Relaxed structures from a DFT study of the midpoint of the slip by 1/2[1-11] on (110) in a random bcc W0.833Re0.167 alloy

They can include metastable forms and reference structures, such as a clean host or a free molecule. Learned potentials proposed many of the starting structures, and made any amorphous part.

The alloy (Re12W60), relaxed in r2SCAN with the slip held at 50% of its length:
72
Lattice="7.2885 -5.1537 0 1.8221 10.3075 0 -1.3666 0 13.5599" pbc="T T T"
W 6.838 3.864 1.168
W 5.947 6.435 1.236
W 3.197 -1.301 1.279
W 5.926 -1.288 1.28
W 2.273 1.286 1.272
W 5.01 1.283 1.269
Re 7.763 1.303 1.301
W 1.35 3.856 1.288
W 4.079 3.858 1.279
W 3.163 6.449 1.277
W 2.264 9.04 1.324
Re 6.869 -3.843 1.358
W 5.012 -2.583 3.503
Re 1.379 -0.001 3.513
W 4.098 0.004 3.508
W 6.835 0.01 3.501
W 0.445 2.566 3.515
W 3.185 2.574 3.511
W 5.926 2.591 3.49
W 2.272 5.149 3.51
W 5.033 5.147 3.488
Re 7.719 5.143 3.484
W 4.105 7.72 3.501
W 1.347 7.752 3.496
W 6.827 -3.885 5.716
W 3.189 -1.287 5.721
W 5.926 -1.298 5.733
W 2.275 1.3 5.74
W 5.015 1.29 5.732
W 7.741 1.293 5.727
Re 6.829 3.843 5.739
W 1.356 3.859 5.742
W 4.112 3.875 5.731
W 3.184 6.442 5.72
Re 5.931 6.443 5.71
W 2.272 9.027 5.721
W 5.024 -2.572 7.948
W 1.358 -0.002 7.96
W 4.1 -0.008 7.956
Re 6.824 0.009 7.956
Re 0.449 2.563 7.975
W 3.19 2.578 7.96
W 5.931 2.577 7.977
W 2.261 5.149 7.965
W 5.018 5.161 7.959
W 7.737 5.161 7.957
W 1.358 7.727 7.969
W 4.104 7.717 7.958
W 3.197 -1.293 10.182
W 5.932 -1.283 10.182
W -0.468 1.29 10.199
W 2.28 1.295 10.179
W 5.029 1.28 10.184
W 1.361 3.872 10.185
W 4.111 3.871 10.178
W 6.829 3.872 10.208
Re 0.458 6.438 10.209
W 3.187 6.444 10.177
Re 5.94 6.457 10.191
W 2.262 9.022 10.191
Re 4.989 5.146 12.345
W 4.998 -2.609 12.444
W 1.372 0.012 12.418
W 4.107 -0.011 12.395
W 6.842 0.016 12.448
W 0.457 2.587 12.404
W 3.228 2.588 12.407
Re 5.904 2.552 12.366
W 2.299 5.159 12.41
W 4.094 7.725 12.401
W 1.371 7.75 12.427
W 7.715 5.145 12.48

The alloy (Re12W60), relaxed in r2SCAN with the slip held at 50% of its length:
72
Lattice="7.2885 -5.1537 0 1.8221 10.3075 0 0.4555 -1.2884 13.5615" pbc="T T T"
Re 0.918 1.309 1.013
Re 1.814 6.422 0.996
W 5.477 -3.853 1.084
W 4.539 -1.285 1.125
W 7.295 -1.291 1.108
W 3.642 1.318 1.067
W 6.388 1.28 1.082
W 2.731 3.875 1.086
W 5.486 3.853 1.07
W 8.223 3.868 1.146
W 4.539 6.427 1.066
W 1.803 -1.287 1.186
W 6.845 -3.875 3.463
W 5.927 -1.3 3.525
W 2.268 1.232 3.473
W 5.007 1.287 3.51
W 7.754 1.303 3.471
W 1.371 3.856 3.542
W 4.101 3.867 3.501
W 6.839 3.863 3.517
W 3.175 6.471 3.452
W 5.911 6.467 3.495
Re 3.186 -1.278 3.581
Re 2.26 9.025 3.622
W 5.023 -2.589 5.74
W 7.756 -2.592 5.734
W 1.355 0 5.736
W 4.103 0.006 5.743
W 6.834 0.005 5.741
Re 8.651 2.547 5.738
W 3.181 2.565 5.747
W 5.933 2.583 5.742
W 2.275 5.164 5.727
W 4.997 5.159 5.722
Re 7.745 5.165 5.732
W 4.094 7.735 5.738
Re 1.359 3.873 7.941
W 6.842 3.87 7.949
W 6.845 -3.86 7.965
W 3.177 -1.289 7.958
W 5.92 -1.292 7.956
Re 2.279 1.276 7.97
W 5.017 1.295 7.969
W 7.753 1.281 7.985
W 4.085 3.865 7.969
W 3.177 6.433 7.973
W 5.923 6.429 7.956
W 2.267 9.024 7.953
W 5.009 -2.577 10.194
W 7.751 -2.574 10.175
W 1.363 -0.004 10.205
W 4.1 0.005 10.197
W 6.846 -0.002 10.195
W 3.18 2.586 10.179
W 5.934 2.583 10.205
W 8.646 2.585 10.206
W 5.023 5.149 10.207
Re 2.281 5.16 10.227
Re 7.757 5.163 10.189
W 4.094 7.731 10.195
W 6.817 -3.867 12.416
W 3.191 -1.292 12.435
W 5.93 -1.289 12.419
W 2.266 1.29 12.411
W 5.021 1.298 12.413
Re 7.759 1.279 12.417
W 1.357 3.856 12.416
W 4.102 3.863 12.408
Re 6.844 3.868 12.443
W 5.921 6.445 12.431
W 3.187 6.452 12.443
W 2.268 9.003 12.443

The alloy (Re12W60), relaxed in r2SCAN with the slip held at 50% of its length:
72
Lattice="7.2885 -5.1537 0 1.8221 10.3075 0 -0.4555 1.2884 13.5587" pbc="T T T"
W 4.559 -1.295 1.099
W 7.298 -1.286 1.104
Re 0.904 1.288 1.111
W 3.64 1.291 1.092
W 6.386 1.292 1.097
W 2.731 3.856 1.096
W 5.478 3.866 1.081
W 8.198 3.878 1.086
Re 1.827 6.45 1.093
W 4.549 6.443 1.106
W 7.296 6.447 1.125
W 3.635 9.022 1.096
Re 2.735 0.013 3.242
W 6.38 -2.589 3.345
W 5.467 0.016 3.311
W 1.811 2.544 3.345
W 4.549 2.568 3.33
W 7.291 2.575 3.3
W 3.641 5.141 3.318
W 0.923 5.151 3.334
W 6.379 5.163 3.338
W 2.727 7.773 3.327
Re 1.809 10.264 3.32
W 5.465 7.761 3.367
W 1.361 -0.008 5.645
W 4.111 -0.048 5.7
W 5.921 2.582 5.747
W 1.358 7.759 5.738
Re 5.012 -2.565 5.8
W 6.838 -0.003 5.758
W 0.444 2.582 5.756
W 3.196 2.594 5.767
W 2.269 5.155 5.754
W 5.024 5.155 5.752
Re 7.744 5.156 5.776
W 4.091 7.696 5.775
W 6.841 -3.873 7.96
W 3.175 -1.286 7.966
W 5.927 -1.282 7.97
W 2.27 1.282 7.952
W 5.011 1.281 7.968
Re 7.74 1.298 7.952
Re 1.358 3.855 7.982
W 4.102 3.871 7.975
W 6.842 3.865 7.984
W 3.172 6.437 7.99
W 5.934 6.445 7.975
W 2.27 9.015 7.973
Re 5.024 -2.567 10.179
W 1.362 -0.002 10.194
W 4.102 -0.002 10.197
W 6.842 0.007 10.194
W 0.452 2.577 10.197
W 3.186 2.58 10.188
W 5.934 2.573 10.188
W 2.27 5.164 10.193
W 5.023 5.157 10.22
W 7.734 5.162 10.203
Re 1.366 7.739 10.218
W 4.112 7.724 10.197
W 6.814 -3.873 12.433
W 3.195 -1.298 12.432
W 5.924 -1.298 12.441
W 2.274 1.295 12.438
W 5.014 1.291 12.426
W 7.739 1.284 12.434
Re 6.853 3.844 12.432
W 1.362 3.861 12.424
W 4.112 3.877 12.421
W 3.18 6.447 12.436
Re 5.92 6.46 12.449
W 2.277 9.017 12.423

The alloy (Re12W60), relaxed in r2SCAN with the slip held at 50% of its length:
72
Lattice="7.2885 -5.1537 0 1.8221 10.3075 0 1.3666 0 13.559" pbc="T T T"
W 4.55 -1.286 1.112
W 7.296 -1.282 1.112
Re 0.924 1.29 1.11
W 3.642 1.289 1.11
W 6.38 1.296 1.104
W 2.732 3.862 1.11
W 5.474 3.862 1.09
W 8.201 3.872 1.098
Re 1.818 6.449 1.108
W 4.553 6.433 1.107
W 7.301 6.44 1.115
W 3.631 9.024 1.115
W 6.38 -2.575 3.321
Re 2.725 0.01 3.334
W 5.459 0.008 3.333
W 8.212 0.003 3.346
W 1.817 2.562 3.348
W 4.543 2.578 3.348
W 7.303 2.575 3.322
W 3.641 5.144 3.342
W 6.387 5.145 3.322
Re 9.093 5.152 3.334
W 2.738 7.734 3.329
W 5.457 7.735 3.325
W 4.535 -1.287 5.541
W 0.869 1.265 5.547
Re 8.202 3.84 5.513
Re 7.291 6.448 5.482
W 7.268 -1.315 5.551
W 3.645 1.308 5.595
W 6.381 1.295 5.55
W 2.735 3.857 5.639
W 5.524 3.889 5.557
W 1.831 6.429 5.595
W 4.592 6.458 5.566
W 3.605 9.021 5.555
W 5.015 -2.599 7.939
W 7.724 5.153 7.89
W 7.803 -2.562 7.982
W 1.397 0.011 7.979
W 4.121 -0.011 7.979
W 6.864 0 7.973
W 5.882 2.576 7.981
W 8.648 2.598 7.973
W 4.945 5.133 8.005
Re 2.245 5.162 8.031
W 4.099 7.723 7.994
Re 3.188 2.569 8.051
Re 6.841 -3.862 10.172
W 3.193 -1.298 10.211
W 5.934 -1.298 10.203
W 8.659 -1.286 10.217
W 2.281 1.282 10.215
W 5.02 1.287 10.213
W 7.745 1.3 10.209
W 4.092 3.877 10.213
W 6.844 3.881 10.208
W 9.552 3.877 10.193
W 5.938 6.434 10.195
Re 3.173 6.456 10.224
W 5.02 -2.589 12.431
W 7.746 -2.59 12.443
W 1.344 -0.014 12.429
W 4.101 0.007 12.438
W 6.84 0.001 12.432
W 3.185 2.57 12.434
W 5.93 2.592 12.43
Re 8.672 2.561 12.421
W 2.275 5.153 12.436
W 5 5.164 12.436
Re 7.736 5.163 12.431
W 4.105 7.734 12.431

The alloy (Re12W60), relaxed in r2SCAN with the slip held at 50% of its length:
72
Lattice="7.2885 -5.1537 0 1.8221 10.3075 0 -1.3666 0 13.5593" pbc="T T T"
W 5.478 -3.866 1.124
W 1.813 -1.281 1.123
W 4.551 -1.287 1.11
W 7.293 -1.284 1.117
Re 0.92 1.29 1.1
W 3.642 1.287 1.11
W 6.382 1.295 1.107
W 2.729 3.863 1.096
W 5.473 3.86 1.099
W 8.203 3.875 1.099
Re 1.818 6.448 1.095
W 4.555 6.436 1.11
W 6.384 -2.582 3.33
Re 2.739 0.005 3.331
W 5.464 0.003 3.347
W 1.812 2.561 3.339
W 4.552 2.582 3.343
W 7.292 2.578 3.341
W 0.917 5.162 3.343
W 3.636 5.151 3.334
W 2.731 7.748 3.34
W 3.646 -2.584 3.351
Re -0.027 -0.006 3.361
W 6.388 5.147 3.35
W 0.909 1.267 5.54
Re 5.471 -3.862 5.581
W 1.821 -1.284 5.558
W 4.56 -1.294 5.56
W 7.293 -1.293 5.563
W 3.641 1.291 5.561
W 6.38 1.303 5.575
W 2.725 3.857 5.575
W 5.475 3.873 5.583
Re 8.195 3.852 5.592
W 1.811 6.449 5.574
W 4.554 6.436 5.568
Re 1.792 2.55 7.733
W 3.637 -2.599 7.807
W 6.435 -2.556 7.779
W 0.012 0.003 7.77
W 2.748 -0.003 7.781
W 5.475 -0.015 7.785
W 4.536 2.574 7.818
W 3.589 5.129 7.809
Re 0.926 5.186 7.764
W 6.385 5.181 7.82
W 2.742 7.737 7.776
W 7.256 2.569 7.862
W 1.37 3.886 10.115
W 3.192 -1.293 10.222
W 5.907 -1.299 10.22
W -0.495 1.283 10.203
W 2.295 1.3 10.184
W 5.022 1.294 10.213
W 6.853 3.865 10.241
W 3.207 6.447 10.213
W 2.27 9.02 10.206
W 4.131 3.888 10.259
Re 0.439 6.435 10.271
Re 5.925 6.44 10.252
W 1.358 0.014 12.44
W 4.103 0.004 12.447
W 6.842 -0.008 12.429
W 0.454 2.57 12.426
W 3.187 2.589 12.423
W 2.271 5.149 12.439
Re 5.012 5.166 12.449
W 1.372 7.726 12.44
W 5.01 -2.582 12.453
Re 5.937 2.559 12.451
W 7.734 5.143 12.454
W 4.094 7.728 12.452

The alloy (Re12W60), relaxed in r2SCAN with the slip held at 50% of its length:
72
Lattice="7.2885 -5.1537 0 1.8221 10.3075 0 0.4555 -1.2884 13.5599" pbc="T T T"
W 5.478 -3.865 1.115
W 1.821 -1.288 1.123
W 4.553 -1.291 1.113
W 7.293 -1.28 1.111
Re 0.912 1.287 1.114
W 3.634 1.289 1.117
W 6.386 1.298 1.109
W 2.724 3.858 1.118
W 5.469 3.867 1.123
W 8.217 3.863 1.125
W 4.546 6.445 1.12
Re 1.823 6.454 1.103
Re 7.265 -5.151 3.348
W 3.644 -2.582 3.341
W 6.385 -2.578 3.336
Re 2.734 0.002 3.333
W 5.463 0 3.344
W 8.203 0.004 3.343
W 1.814 2.562 3.344
W 7.295 2.579 3.339
W 3.634 5.152 3.332
W 2.731 7.746 3.348
W 4.553 2.572 3.353
W 6.389 5.15 3.35
Re 5.471 -3.859 5.568
W 1.817 -1.278 5.567
W 4.558 -1.286 5.566
W 7.296 -1.295 5.571
W 0.901 1.272 5.564
W 3.642 1.295 5.581
W 6.385 1.29 5.59
Re 8.199 3.845 5.598
W 2.722 3.858 5.591
W 5.474 3.868 5.579
W 1.822 6.445 5.576
W 4.549 6.439 5.578
W 7.283 -5.152 7.787
W 3.635 -2.58 7.779
W 6.389 -2.573 7.785
W 2.723 -0.001 7.796
W 5.471 -0.003 7.801
Re 8.192 0.015 7.807
Re 1.824 2.562 7.796
W 4.564 2.578 7.821
W 7.293 2.577 7.831
W 3.633 5.144 7.806
W 6.389 5.155 7.803
W 2.715 7.725 7.814
Re 5.479 -3.837 9.951
W 1.807 -1.288 10.028
W 4.562 -1.307 10.028
W 7.294 -1.307 9.991
W 0.904 1.289 10.025
W 3.648 1.278 10.026
W 2.72 3.883 10.031
Re 1.826 6.436 10.035
W 4.562 6.443 10.005
W 6.4 1.282 10.067
W 5.476 3.89 10.068
W 8.192 3.89 10.069
W 6.821 -3.894 12.437
W 5.931 -1.262 12.448
W 2.266 1.296 12.44
W 1.354 3.869 12.433
W 3.172 6.435 12.417
W 5.946 6.421 12.405
W 3.191 -1.294 12.456
W 5.022 1.293 12.453
Re 7.753 1.325 12.497
Re 6.831 3.843 12.525
W 4.102 3.865 12.466
W 2.274 9.009 12.472

The alloy (Re12W60), relaxed in r2SCAN with the slip held at 50% of its length:
72
Lattice="7.2887 -5.1539 0 1.8222 10.3077 0 -1.3666 0 13.5621" pbc="T T T"
W 3.196 -1.266 1.248
W 4.992 1.31 1.224
W 4.073 3.841 1.245
Re 6.828 -3.868 1.326
W 5.924 -1.296 1.29
Re 2.237 1.266 1.34
W 7.751 1.285 1.29
W 1.365 3.846 1.289
W 6.854 3.876 1.273
W 3.202 6.436 1.253
W 5.95 6.442 1.258
W 2.272 9.023 1.298
W 5.006 -2.575 3.513
W 1.374 -0.001 3.509
W 4.098 -0.008 3.499
W 6.827 0 3.491
Re 0.461 2.585 3.514
W 3.191 2.579 3.48
W 5.916 2.583 3.492
Re 2.284 5.142 3.502
W 5.009 5.161 3.492
W 7.751 5.173 3.515
W 1.374 7.727 3.504
W 4.104 7.719 3.513
W 6.839 -3.87 5.739
Re 3.181 -1.277 5.718
W 5.921 -1.304 5.726
W 2.277 1.29 5.719
W 5.008 1.287 5.718
W 7.748 1.28 5.724
W 1.371 3.871 5.722
W 4.098 3.872 5.727
W 6.828 3.866 5.727
Re 5.931 6.425 5.734
W 3.2 6.453 5.738
W 2.271 9.023 5.744
W 5.003 -2.573 7.958
Re 1.386 -0.006 7.957
W 4.099 0.002 7.959
W 6.837 0.005 7.964
W 0.455 2.56 7.965
W 3.192 2.58 7.956
W 5.929 2.586 7.962
W 2.275 5.152 7.966
W 5.02 5.16 7.963
Re 7.734 5.168 7.958
W 1.367 7.75 7.964
W 4.105 7.731 7.966
W 3.183 -1.291 10.181
W 5.929 -1.299 10.201
W -0.454 1.28 10.187
W 2.273 1.284 10.2
W 5.013 1.285 10.18
W 1.367 3.86 10.187
W 4.097 3.868 10.182
Re 6.828 3.865 10.199
Re 3.183 6.448 10.172
W 5.929 6.434 10.194
W 0.457 6.453 10.193
W 2.264 9.035 10.186
Re 3.213 2.588 12.34
W 5.01 -2.603 12.441
Re 1.384 0.023 12.391
W 4.08 -0.012 12.418
W 6.824 -0.002 12.426
W 5.894 2.575 12.419
W 4.99 5.146 12.383
W 2.268 5.158 12.408
W 7.764 5.157 12.446
W 1.362 7.749 12.402
W 4.081 7.73 12.398
W 0.496 2.565 12.472

The alloy (Re12W60), relaxed in r2SCAN with the slip held at 50% of its length:
72
Lattice="7.2887 -5.1539 0 1.8222 10.3077 0 0.4555 -1.2885 13.5583" pbc="T T T"
Re 0.908 1.303 1.047
W 5.456 -3.869 1.106
W 1.811 -1.27 1.092
W 4.551 -1.259 1.093
W 7.302 -1.319 1.099
Re 3.625 1.242 1.07
W 6.378 1.29 1.075
W 5.447 3.834 1.114
W 2.754 3.851 1.124
W 8.198 3.875 1.088
W 1.83 6.434 1.086
W 4.56 6.475 1.077
W 4.98 1.308 3.447
W 6.848 -3.85 3.49
W 3.173 -1.296 3.515
W 5.915 -1.277 3.511
Re 2.273 1.303 3.482
W 7.739 1.287 3.507
W 1.383 3.862 3.52
W 6.837 3.853 3.515
W 3.206 6.424 3.506
W 5.932 6.419 3.539
W 2.284 9.001 3.535
Re 4.115 3.897 3.58
Re 5.008 -2.569 5.738
W 7.735 -2.593 5.728
W 1.371 0.006 5.725
W 4.096 0.007 5.72
W 6.822 0.002 5.731
W 3.194 2.572 5.714
W 5.924 2.578 5.745
W 8.658 2.576 5.745
Re 7.755 5.138 5.744
W 2.271 5.154 5.749
W 5.026 5.158 5.755
W 4.104 7.733 5.752
Re 3.212 -1.288 7.945
Re 2.261 9.03 7.942
W 6.831 -3.859 7.957
W 5.921 -1.283 7.96
W 2.27 1.275 7.958
W 5.009 1.29 7.96
W 7.75 1.297 7.974
W 1.373 3.871 7.963
W 4.096 3.866 7.971
W 6.839 3.866 7.971
W 5.931 6.439 7.969
W 3.198 6.458 7.972
W 4.999 -2.57 10.192
W 7.744 -2.58 10.206
W 1.377 -0.009 10.189
W 4.095 0 10.202
W 6.824 0.003 10.204
W 3.195 2.572 10.199
W 5.918 2.58 10.199
Re 8.653 2.571 10.204
W 7.75 5.143 10.195
W 2.281 5.158 10.204
Re 5.01 5.155 10.197
W 4.086 7.738 10.179
W 6.827 -3.872 12.413
Re 3.185 -1.28 12.41
W 5.913 -1.285 12.434
W 2.292 1.274 12.442
Re 5.008 1.289 12.428
W 7.741 1.291 12.424
W 1.378 3.862 12.423
W 4.104 3.854 12.432
W 6.823 3.859 12.416
W 5.915 6.448 12.413
W 3.194 6.458 12.408
W 2.275 9.023 12.429

The alloy (Re12W60), relaxed in r2SCAN with the slip held at 50% of its length:
72
Lattice="7.2887 -5.1539 0 1.8222 10.3077 0 -0.4555 1.2885 13.5612" pbc="T T T"
W 4.545 -1.286 1.116
W 7.284 -1.291 1.099
Re 0.905 1.281 1.103
Re 3.642 1.286 1.135
W 6.368 1.293 1.097
W 2.726 3.849 1.08
W 5.458 3.854 1.077
W 8.214 3.868 1.087
W 1.828 6.443 1.091
W 4.549 6.435 1.092
W 7.289 6.441 1.103
W 3.659 9.031 1.106
W 5.449 0.019 3.34
Re 1.834 2.593 3.262
W 4.547 2.63 3.305
W 7.291 2.584 3.315
W 0.913 5.138 3.322
Re 3.637 5.131 3.26
W 6.378 5.137 3.3
W 2.744 7.707 3.344
W 1.843 10.304 3.331
W 6.381 -2.583 3.358
W 2.733 0.013 3.375
W 5.468 7.719 3.351
W 6.817 -0.021 5.744
W 3.188 2.522 5.704
W 0.471 2.595 5.714
W 5.915 2.569 5.742
W 5.006 5.148 5.714
W 2.295 5.191 5.715
W 7.73 5.18 5.738
Re 5.02 -2.597 5.804
W 1.352 -0.018 5.784
Re 4.088 0.012 5.799
W 1.368 7.729 5.751
W 4.133 7.76 5.779
Re 6.824 -3.858 7.953
W 3.193 -1.285 7.98
W 5.926 -1.291 7.976
Re 2.291 1.295 7.966
W 5.013 1.291 7.969
W 7.751 1.29 7.979
W 1.368 3.849 7.951
W 4.096 3.868 7.959
W 6.836 3.879 7.973
W 3.19 6.44 7.968
W 5.927 6.446 7.983
W 2.274 9.036 7.99
W 5.015 -2.587 10.185
W 1.363 0.01 10.179
W 4.091 0.006 10.206
W 6.832 0.001 10.206
W 0.464 2.568 10.189
W 3.188 2.579 10.197
W 5.914 2.582 10.208
W 2.277 5.145 10.202
Re 7.741 5.149 10.213
W 5.007 5.15 10.194
W 1.369 7.739 10.198
Re 4.096 7.727 10.202
W 6.834 -3.871 12.422
W 3.191 -1.285 12.425
W 5.923 -1.297 12.44
Re 2.269 1.295 12.438
W 7.747 1.293 12.435
W 1.375 3.85 12.444
Re 4.093 3.864 12.422
W 6.831 3.864 12.431
W 3.19 6.442 12.421
W 5.918 6.437 12.424
W 2.29 9.03 12.426
W 4.992 1.297 12.454

The alloy (Re12W60), relaxed in r2SCAN with the slip held at 50% of its length:
72
Lattice="7.2887 -5.1539 0 1.8222 10.3077 0 1.3666 0 13.5605" pbc="T T T"
W 4.548 -1.287 1.111
W 7.299 -1.293 1.104
Re 0.903 1.28 1.095
Re 3.645 1.289 1.145
W 6.37 1.295 1.1
W 2.732 3.842 1.106
W 5.45 3.857 1.103
W 8.203 3.872 1.103
W 1.833 6.444 1.111
W 4.547 6.434 1.095
W 7.285 6.438 1.109
W 3.652 9.033 1.112
W 6.383 -2.581 3.328
W 2.723 0.013 3.344
W 5.461 -0.007 3.326
W 8.203 -0.011 3.322
Re 1.836 2.58 3.343
W 4.554 2.58 3.337
W 7.288 2.584 3.324
Re 3.644 5.145 3.331
W 6.373 5.159 3.328
W 9.127 5.168 3.337
W 2.743 7.729 3.344
W 5.46 7.727 3.34
Re 4.567 -1.262 5.52
W 6.39 1.288 5.542
W 5.463 3.873 5.548
W 1.823 6.432 5.549
Re 7.284 6.434 5.508
W 7.271 -1.305 5.554
W 0.884 1.276 5.597
W 3.649 1.282 5.566
W 2.731 3.865 5.562
W 8.188 3.86 5.555
W 4.584 6.453 5.587
W 3.662 9.026 5.6
W 5.013 -2.57 7.883
W 7.763 -2.567 8.002
Re 1.379 0.003 8.028
Re 4.082 -0.004 8.009
W 6.811 0.004 7.975
W 3.198 2.563 7.986
W 5.926 2.583 7.978
W 8.653 2.585 7.982
W 2.276 5.156 7.983
W 5.001 5.152 7.989
W 7.788 5.165 7.956
W 4.088 7.736 8.018
W 6.818 -3.865 10.188
W 3.2 -1.29 10.19
W 5.908 -1.289 10.208
W 8.654 -1.288 10.219
W 2.282 1.279 10.22
W 5.007 1.282 10.202
W 7.736 1.291 10.217
W 4.106 3.86 10.215
W 6.834 3.866 10.202
Re 9.56 3.868 10.214
Re 5.927 6.444 10.197
W 3.19 6.452 10.212
W 5.01 -2.575 12.422
W 7.743 -2.588 12.433
W 1.367 0 12.426
Re 4.095 0.006 12.436
W 6.816 0.008 12.445
W 3.207 2.564 12.446
Re 5.921 2.579 12.424
W 8.652 2.572 12.44
W 7.74 5.146 12.422
W 2.28 5.155 12.44
W 5.01 5.154 12.425
W 4.102 7.745 12.426

The alloy (Re12W60), relaxed in r2SCAN with the slip held at 50% of its length:
72
Lattice="7.2887 -5.1539 0 1.8222 10.3077 0 -1.3666 0 13.5628" pbc="T T T"
W 5.463 -3.867 1.106
W 1.828 -1.273 1.105
W 4.549 -1.284 1.106
W 7.297 -1.296 1.098
Re 0.908 1.282 1.091
Re 3.644 1.292 1.123
W 6.366 1.289 1.11
W 2.732 3.839 1.111
W 5.454 3.857 1.111
W 8.202 3.87 1.11
W 1.831 6.443 1.113
W 4.549 6.434 1.104
W 3.646 -2.586 3.35
W 6.379 -2.58 3.343
W 0.008 0.014 3.343
W 2.732 0.007 3.343
W 5.464 -0.002 3.329
Re 1.838 2.588 3.336
W 4.554 2.579 3.346
W 7.288 2.582 3.341
W 0.91 5.148 3.335
Re 3.645 5.149 3.343
W 6.374 5.152 3.349
W 2.736 7.727 3.35
W 7.283 -1.296 5.549
Re 5.475 -3.878 5.564
W 1.829 -1.292 5.563
Re 4.551 -1.28 5.564
W 0.913 1.289 5.561
W 3.639 1.292 5.557
W 6.371 1.287 5.57
W 2.729 3.874 5.567
W 5.465 3.876 5.581
W 8.203 3.862 5.589
W 1.828 6.436 5.572
W 4.565 6.438 5.588
Re 0.017 0.018 7.716
Re 2.746 -0.004 7.739
W 3.67 -2.558 7.765
W 6.374 -2.582 7.77
W 5.449 0.014 7.799
W 1.81 2.556 7.782
W 4.525 2.57 7.799
W 7.309 2.6 7.822
W 0.885 5.146 7.795
W 6.4 5.14 7.846
W 3.652 5.165 7.834
W 2.741 7.741 7.826
W 3.168 -1.28 10.185
W 5.939 -1.287 10.212
W -0.476 1.278 10.181
W 2.291 1.282 10.189
W 5.036 1.295 10.242
W 1.397 3.861 10.22
W 4.127 3.869 10.229
W 0.48 6.446 10.218
W 5.885 6.443 10.202
W 2.232 9.028 10.171
Re 6.811 3.85 10.296
Re 3.178 6.439 10.283
W 5.007 -2.582 12.439
Re 1.359 0.009 12.424
W 4.085 0.004 12.443
W 0.473 2.559 12.436
Re 3.187 2.568 12.439
W 2.281 5.147 12.444
W 7.744 5.162 12.429
W 4.088 7.746 12.427
W 6.844 -0.003 12.455
W 5.924 2.571 12.46
W 5.003 5.146 12.459
W 1.37 7.747 12.454

The alloy (Re12W60), relaxed in r2SCAN with the slip held at 50% of its length:
72
Lattice="7.2887 -5.1539 0 1.8222 10.3077 0 0.4555 -1.2885 13.5628" pbc="T T T"
W 5.459 -3.868 1.099
W 1.827 -1.28 1.106
W 4.546 -1.289 1.121
W 7.294 -1.297 1.125
Re 0.897 1.289 1.105
Re 3.637 1.298 1.147
W 6.375 1.288 1.123
W 2.728 3.844 1.126
W 5.46 3.857 1.125
W 8.209 3.871 1.102
W 1.843 6.438 1.12
W 4.547 6.437 1.098
W 7.298 -5.141 3.342
W 3.642 -2.588 3.349
W 6.377 -2.579 3.342
W 2.728 0.003 3.342
W 5.456 -0.004 3.341
W 8.199 -0.005 3.333
Re 1.834 2.582 3.349
W 4.555 2.58 3.347
W 7.293 2.581 3.341
Re 3.648 5.147 3.34
W 6.382 5.161 3.339
W 2.738 7.731 3.347
Re 5.479 -3.881 5.583
W 1.821 -1.282 5.591
Re 4.548 -1.275 5.577
W 7.282 -1.298 5.571
W 0.919 1.285 5.582
W 3.643 1.289 5.577
W 6.374 1.282 5.573
W 2.732 3.865 5.569
W 5.463 3.87 5.571
W 8.199 3.868 5.578
W 1.825 6.437 5.57
W 4.566 6.449 5.583
Re 7.294 -5.15 7.802
W 3.656 -2.574 7.807
W 6.371 -2.572 7.792
Re 2.758 -0.012 7.818
W 5.461 0.005 7.818
W 8.198 0.008 7.807
W 1.814 2.568 7.801
W 4.554 2.579 7.808
W 7.287 2.586 7.799
W 3.633 5.159 7.796
W 6.391 5.154 7.789
W 2.739 7.749 7.794
Re 4.546 6.418 9.939
W 5.484 -3.893 10.015
W 7.274 -1.28 10.047
W 0.921 1.27 10.013
Re 8.207 3.845 9.979
W 2.726 3.88 10.035
W 5.471 3.909 10.024
W 1.815 6.48 10.038
W 1.839 -1.3 10.062
W 4.532 -1.347 10.06
W 3.65 1.33 10.055
W 6.358 1.295 10.065
W 6.835 -3.829 12.449
W 6.838 3.869 12.426
W 3.207 6.464 12.414
W 5.91 6.451 12.393
W 2.274 9.001 12.413
Re 3.191 -1.256 12.526
W 5.892 -1.264 12.477
W 2.281 1.269 12.453
Re 5.002 1.284 12.502
W 7.734 1.263 12.475
W 4.114 3.808 12.455
W 1.374 3.86 12.464

The alloy (Re12W60), relaxed in r2SCAN with the slip held at 50% of its length:
72
Lattice="7.2885 -5.1538 0 1.8221 10.3075 0 -1.3666 0 13.5609" pbc="T T T"
W 3.196 -1.284 1.23
W 2.272 1.277 1.244
W 6.809 -3.867 1.283
Re 5.932 -1.283 1.305
W 5.029 1.273 1.252
W 7.754 1.289 1.305
W 1.368 3.863 1.268
W 4.122 3.86 1.269
Re 6.841 3.867 1.349
W 3.174 6.437 1.287
W 5.925 6.444 1.27
W 2.237 9.012 1.276
W 5.016 -2.564 3.491
W 1.364 -0.003 3.489
W 4.103 0.001 3.486
Re 6.825 0.009 3.486
Re 0.459 2.576 3.485
W 3.191 2.577 3.5
W 5.931 2.572 3.506
W 2.264 5.146 3.514
W 5.007 5.167 3.514
W 7.743 5.163 3.515
W 1.368 7.719 3.527
W 4.097 7.73 3.501
W 6.837 -3.851 5.732
W 3.189 -1.288 5.725
W 5.933 -1.284 5.715
W 2.266 1.289 5.719
W 5.024 1.274 5.726
Re 7.74 1.302 5.731
W 1.355 3.888 5.723
W 4.099 3.865 5.724
W 6.831 3.867 5.731
Re 3.195 6.442 5.727
W 5.925 6.448 5.736
W 2.269 9.017 5.739
W 5.014 -2.568 7.972
W 1.362 -0.005 7.967
W 4.111 0.001 7.965
Re 6.832 0 7.967
W 0.444 2.584 7.97
W 3.193 2.583 7.952
W 5.933 2.581 7.957
W 2.269 5.155 7.953
W 5.015 5.164 7.958
Re 7.738 5.16 7.97
W 1.361 7.717 7.952
W 4.104 7.727 7.964
W 3.203 -1.292 10.197
Re 5.906 -1.299 10.206
W -0.464 1.293 10.19
W 2.276 1.289 10.183
W 5.013 1.283 10.193
W 1.357 3.867 10.183
W 4.111 3.871 10.188
W 6.832 3.867 10.191
W 0.443 6.43 10.187
W 3.192 6.441 10.183
Re 5.936 6.443 10.192
W 2.275 9.015 10.176
Re 1.366 -0.01 12.359
Re 4.083 -0.018 12.384
W 6.813 0.015 12.421
W 3.186 2.546 12.397
W 0.452 2.588 12.406
W 5.931 2.583 12.449
W 2.283 5.148 12.415
W 5.003 5.134 12.448
W 7.788 5.165 12.405
W 1.372 7.735 12.413
W 4.101 7.727 12.379
W 5.016 -2.566 12.463
